Relaxed structures from a DFT study of SiClF adsorbed on Si-terminated C54-TiSi2(111)

They can include metastable forms and reference structures, such as a clean host or a free molecule. Learned potentials proposed many of the starting structures, and made any amorphous part.

A slab (ClFSi49Ti24), relaxed in rev-vdW-DF2 with the first 30 atoms held:
75
Lattice="11.8869 0 0 -3.2621 11.4608 0 0 0 22.5" pbc="T T F"
Si 0.07 2.651 6
Si 6.014 2.651 6
Si 2.945 6.471 6
Si 8.889 6.471 6
Si -0.123 10.292 6
Si 5.82 10.292 6
Si 3.042 1.896 6.934
Si 8.986 1.896 6.934
Si -0.026 5.716 6.934
Si 5.917 5.716 6.934
Si 2.849 9.536 6.934
Si 8.792 9.536 6.934
Ti 5.072 0.384 7.256
Ti 11.016 0.384 7.256
Ti 2.004 4.204 7.256
Ti 7.947 4.204 7.256
Ti -1.065 8.024 7.256
Ti 4.879 8.024 7.256
Ti -0.968 3.448 8.19
Ti 4.975 3.448 8.19
Ti 1.907 7.269 8.19
Ti 7.85 7.269 8.19
Ti -1.162 11.089 8.19
Ti 4.782 11.089 8.19
Si 1.062 1.936 8.512
Si 7.005 1.936 8.512
Si 3.937 5.757 8.512
Si 9.88 5.757 8.512
Si 0.868 9.577 8.512
Si 6.812 9.577 8.512
Si 9.92 1.232 9.441
Si 3.998 1.219 9.453
Si 0.926 5.03 9.457
Si 6.867 5.033 9.457
Si -2.139 8.847 9.456
Si 3.795 8.845 9.456
Si 2.92 3.457 9.731
Si 8.861 3.467 9.736
Si -0.143 7.274 9.735
Si 5.788 7.271 9.73
Si 2.731 11.1 9.735
Si 8.65 11.092 9.724
Si -0.054 2.693 10.531
Si 5.89 2.702 10.54
Si 2.819 6.517 10.544
Si 8.769 6.513 10.543
Si -0.208 10.362 10.527
Si 5.699 10.352 10.519
Ti 2.002 1.188 11.122
Ti 7.93 1.185 11.143
Ti -1.078 5.002 11.136
Ti 4.867 5.006 11.125
Ti 1.796 8.823 11.138
Ti 7.733 8.815 11.109
Ti 4.919 0.465 11.888
Ti 1.863 4.274 11.892
Ti 7.792 4.276 11.898
Ti -1.195 8.078 11.897
Ti 4.727 8.093 11.9
Ti 10.88 0.449 11.957
Si -2.304 10.359 12.194
Si 3.798 2.758 12.28
Si 9.737 2.761 12.251
Si 0.749 6.565 12.264
Si 6.679 6.577 12.256
Si 3.597 10.403 12.264
Si 0.189 2.644 12.887
Si 6.134 2.622 12.899
Si 3.082 6.431 12.908
Si 9.006 6.464 12.905
Si 0.014 10.251 12.897
Si 5.912 10.253 12.858
Si 8.311 11.23 14.232
F 7.988 9.901 15.108
Cl 0.874 0.794 15.62

A slab (ClFSi49Ti24), relaxed in rev-vdW-DF2 with the first 30 atoms held:
75
Lattice="11.8869 0 0 -3.2621 11.4608 0 0 0 22.5" pbc="T T F"
Si 0.07 2.651 6
Si 6.014 2.651 6
Si 2.945 6.471 6
Si 8.889 6.471 6
Si -0.123 10.292 6
Si 5.82 10.292 6
Si 3.042 1.896 6.934
Si 8.986 1.896 6.934
Si -0.026 5.716 6.934
Si 5.917 5.716 6.934
Si 2.849 9.536 6.934
Si 8.792 9.536 6.934
Ti 5.072 0.384 7.256
Ti 11.016 0.384 7.256
Ti 2.004 4.204 7.256
Ti 7.947 4.204 7.256
Ti -1.065 8.024 7.256
Ti 4.879 8.024 7.256
Ti -0.968 3.448 8.19
Ti 4.975 3.448 8.19
Ti 1.907 7.269 8.19
Ti 7.85 7.269 8.19
Ti -1.162 11.089 8.19
Ti 4.782 11.089 8.19
Si 1.062 1.936 8.512
Si 7.005 1.936 8.512
Si 3.937 5.757 8.512
Si 9.88 5.757 8.512
Si 0.868 9.577 8.512
Si 6.812 9.577 8.512
Si 0.908 5.057 9.436
Si 4 1.209 9.46
Si 9.929 1.205 9.454
Si 6.871 5.036 9.452
Si 3.8 8.85 9.457
Si -2.146 8.853 9.457
Si 2.903 3.449 9.716
Si 8.867 3.457 9.731
Si -0.151 7.288 9.736
Si 5.794 7.277 9.729
Si 2.732 11.095 9.738
Si 8.664 11.093 9.73
Si -0.045 2.712 10.543
Si 5.921 2.714 10.527
Si 2.825 6.508 10.531
Si 8.762 6.525 10.538
Si -0.24 10.333 10.541
Si 5.689 10.337 10.544
Ti 1.984 1.173 11.11
Ti 7.935 1.184 11.141
Ti -1.087 5.007 11.135
Ti 4.877 5.004 11.123
Ti 1.795 8.814 11.139
Ti 7.739 8.828 11.125
Ti 4.938 0.446 11.899
Ti 10.86 0.441 11.901
Ti 1.879 4.263 11.922
Ti 7.795 4.281 11.887
Ti -1.218 8.093 11.897
Ti 4.739 8.091 11.893
Si 3.807 2.732 12.219
Si 9.745 2.767 12.257
Si 0.718 6.564 12.254
Si 6.678 6.578 12.272
Si -2.332 10.393 12.257
Si 3.617 10.384 12.265
Si 0.166 2.546 12.889
Si 6.126 2.62 12.893
Si 9.012 6.435 12.897
Si 3.054 6.47 12.883
Si 5.952 10.246 12.908
Si -0.003 10.276 12.901
Si 2.07 3.598 14.285
Cl 2.592 1.897 15.371
F 1.733 4.612 15.499

A slab (ClFSi49Ti24), relaxed in rev-vdW-DF2 with the first 30 atoms held:
75
Lattice="11.8869 0 0 -3.2621 11.4608 0 0 0 22.5" pbc="T T F"
Si 0.07 2.651 6
Si 6.014 2.651 6
Si 2.945 6.471 6
Si 8.889 6.471 6
Si -0.123 10.292 6
Si 5.82 10.292 6
Si 3.042 1.896 6.934
Si 8.986 1.896 6.934
Si -0.026 5.716 6.934
Si 5.917 5.716 6.934
Si 2.849 9.536 6.934
Si 8.792 9.536 6.934
Ti 5.072 0.384 7.256
Ti 11.016 0.384 7.256
Ti 2.004 4.204 7.256
Ti 7.947 4.204 7.256
Ti -1.065 8.024 7.256
Ti 4.879 8.024 7.256
Ti -0.968 3.448 8.19
Ti 4.975 3.448 8.19
Ti 1.907 7.269 8.19
Ti 7.85 7.269 8.19
Ti -1.162 11.089 8.19
Ti 4.782 11.089 8.19
Si 1.062 1.936 8.512
Si 7.005 1.936 8.512
Si 3.937 5.757 8.512
Si 9.88 5.757 8.512
Si 0.868 9.577 8.512
Si 6.812 9.577 8.512
Si -2.161 8.873 9.44
Si 3.994 1.209 9.457
Si 9.935 1.213 9.456
Si 0.931 5.027 9.457
Si 6.862 5.024 9.455
Si 3.803 8.858 9.454
Si 2.927 3.453 9.735
Si 8.856 3.451 9.729
Si -0.17 7.27 9.722
Si 5.799 7.28 9.733
Si 2.727 11.098 9.73
Si 8.667 11.108 9.736
Si -0.048 2.692 10.543
Si 5.886 2.697 10.545
Si 2.86 6.54 10.526
Si 8.765 6.532 10.521
Si -0.247 10.33 10.531
Si 5.695 10.344 10.54
Ti 1.991 1.179 11.138
Ti 7.935 1.187 11.124
Ti -1.087 4.996 11.108
Ti 4.865 5.004 11.141
Ti 1.807 8.826 11.125
Ti 7.736 8.826 11.139
Ti 4.933 0.453 11.892
Ti 10.86 0.456 11.898
Ti 1.875 4.259 11.895
Ti 7.795 4.271 11.899
Ti -1.203 8.089 11.948
Ti 4.727 8.105 11.887
Si 0.756 6.539 12.211
Si 3.817 2.744 12.264
Si 9.748 2.758 12.255
Si 6.674 6.586 12.261
Si -2.349 10.397 12.253
Si 3.608 10.399 12.275
Si 0.188 2.646 12.904
Si 6.151 2.611 12.909
Si 3.076 6.433 12.894
Si 8.99 6.419 12.863
Si -0.014 10.296 12.884
Si 5.944 10.259 12.899
Si -0.589 7.372 14.236
F 0.174 8.286 15.338
Cl -0.851 5.634 15.372

A slab (ClFSi49Ti24), relaxed in rev-vdW-DF2 with the first 30 atoms held:
75
Lattice="11.8869 0 0 -3.2621 11.4608 0 0 0 22.5" pbc="T T F"
Si 0.07 2.651 6
Si 6.014 2.651 6
Si 2.945 6.471 6
Si 8.889 6.471 6
Si -0.123 10.292 6
Si 5.82 10.292 6
Si 3.042 1.896 6.934
Si 8.986 1.896 6.934
Si -0.026 5.716 6.934
Si 5.917 5.716 6.934
Si 2.849 9.536 6.934
Si 8.792 9.536 6.934
Ti 5.072 0.384 7.256
Ti 11.016 0.384 7.256
Ti 2.004 4.204 7.256
Ti 7.947 4.204 7.256
Ti -1.065 8.024 7.256
Ti 4.879 8.024 7.256
Ti -0.968 3.448 8.19
Ti 4.975 3.448 8.19
Ti 1.907 7.269 8.19
Ti 7.85 7.269 8.19
Ti -1.162 11.089 8.19
Ti 4.782 11.089 8.19
Si 1.062 1.936 8.512
Si 7.005 1.936 8.512
Si 3.937 5.757 8.512
Si 9.88 5.757 8.512
Si 0.868 9.577 8.512
Si 6.812 9.577 8.512
Si 3.783 8.873 9.44
Si 3.992 1.213 9.456
Si 9.937 1.209 9.457
Si 0.918 5.024 9.455
Si 6.875 5.027 9.458
Si -2.14 8.858 9.453
Si 2.913 3.451 9.729
Si 8.87 3.453 9.735
Si -0.144 7.28 9.733
Si 5.773 7.269 9.722
Si 2.723 11.108 9.736
Si 8.67 11.098 9.729
Si -0.058 2.696 10.545
Si 5.895 2.692 10.543
Si 2.822 6.532 10.522
Si 8.803 6.54 10.526
Si -0.248 10.344 10.54
Si 5.696 10.33 10.53
Ti 1.992 1.187 11.124
Ti 7.935 1.178 11.138
Ti -1.079 5.004 11.141
Ti 4.857 4.996 11.108
Ti 1.792 8.826 11.139
Ti 7.751 8.826 11.125
Ti 4.916 0.456 11.898
Ti 10.876 0.453 11.892
Ti 1.851 4.271 11.899
Ti 7.818 4.259 11.895
Ti -1.216 8.104 11.887
Ti 4.74 8.088 11.948
Si 6.7 6.539 12.211
Si 9.761 2.744 12.264
Si 3.805 2.757 12.255
Si 0.73 6.585 12.261
Si -2.335 10.398 12.275
Si 3.594 10.397 12.253
Si 0.207 2.611 12.909
Si 6.131 2.645 12.904
Si 3.046 6.418 12.863
Si 9.02 6.432 12.895
Si 0 10.259 12.899
Si 5.93 10.295 12.883
Si 5.353 7.37 14.236
F 6.109 8.287 15.338
Cl 5.102 5.629 15.368

A slab (ClFSi49Ti24), relaxed in rev-vdW-DF2 with the first 30 atoms held:
75
Lattice="11.8869 0 0 -3.2621 11.4608 0 0 0 22.5" pbc="T T F"
Si 0.07 2.651 6
Si 6.014 2.651 6
Si 2.945 6.471 6
Si 8.889 6.471 6
Si -0.123 10.292 6
Si 5.82 10.292 6
Si 3.042 1.896 6.934
Si 8.986 1.896 6.934
Si -0.026 5.716 6.934
Si 5.917 5.716 6.934
Si 2.849 9.536 6.934
Si 8.792 9.536 6.934
Ti 5.072 0.384 7.256
Ti 11.016 0.384 7.256
Ti 2.004 4.204 7.256
Ti 7.947 4.204 7.256
Ti -1.065 8.024 7.256
Ti 4.879 8.024 7.256
Ti -0.968 3.448 8.19
Ti 4.975 3.448 8.19
Ti 1.907 7.269 8.19
Ti 7.85 7.269 8.19
Ti -1.162 11.089 8.19
Ti 4.782 11.089 8.19
Si 1.062 1.936 8.512
Si 7.005 1.936 8.512
Si 3.937 5.757 8.512
Si 9.88 5.757 8.512
Si 0.868 9.577 8.512
Si 6.812 9.577 8.512
Si 0.908 5.053 9.44
Si 4 1.207 9.458
Si 9.93 1.204 9.455
Si 6.872 5.038 9.454
Si 3.8 8.85 9.457
Si -2.145 8.853 9.456
Si 2.898 3.449 9.723
Si 8.867 3.46 9.734
Si -0.152 7.288 9.736
Si 5.795 7.278 9.73
Si 2.733 11.094 9.735
Si 8.663 11.091 9.729
Si -0.053 2.712 10.521
Si 5.928 2.72 10.526
Si 2.821 6.51 10.53
Si 8.764 6.524 10.54
Si -0.242 10.333 10.543
Si 5.692 10.337 10.545
Ti 1.981 1.176 11.108
Ti 7.933 1.184 11.141
Ti -1.083 5.006 11.139
Ti 4.876 5.006 11.125
Ti 1.798 8.819 11.138
Ti 7.741 8.828 11.124
Ti 4.943 0.439 11.895
Ti 10.863 0.451 11.898
Ti 1.865 4.269 11.949
Ti 7.795 4.284 11.887
Ti -1.221 8.097 11.899
Ti 4.739 8.094 11.892
Si 3.824 2.718 12.212
Si 9.742 2.765 12.262
Si 0.719 6.578 12.253
Si 6.676 6.578 12.275
Si -2.333 10.398 12.255
Si 3.623 10.384 12.264
Si 0.171 2.598 12.863
Si 6.144 2.613 12.894
Si 9.011 6.439 12.899
Si 3.055 6.475 12.884
Si -0.007 10.287 12.904
Si 5.957 10.252 12.909
Si 2.485 3.557 14.237
F 3.27 4.461 15.331
Cl 2.202 1.827 15.379
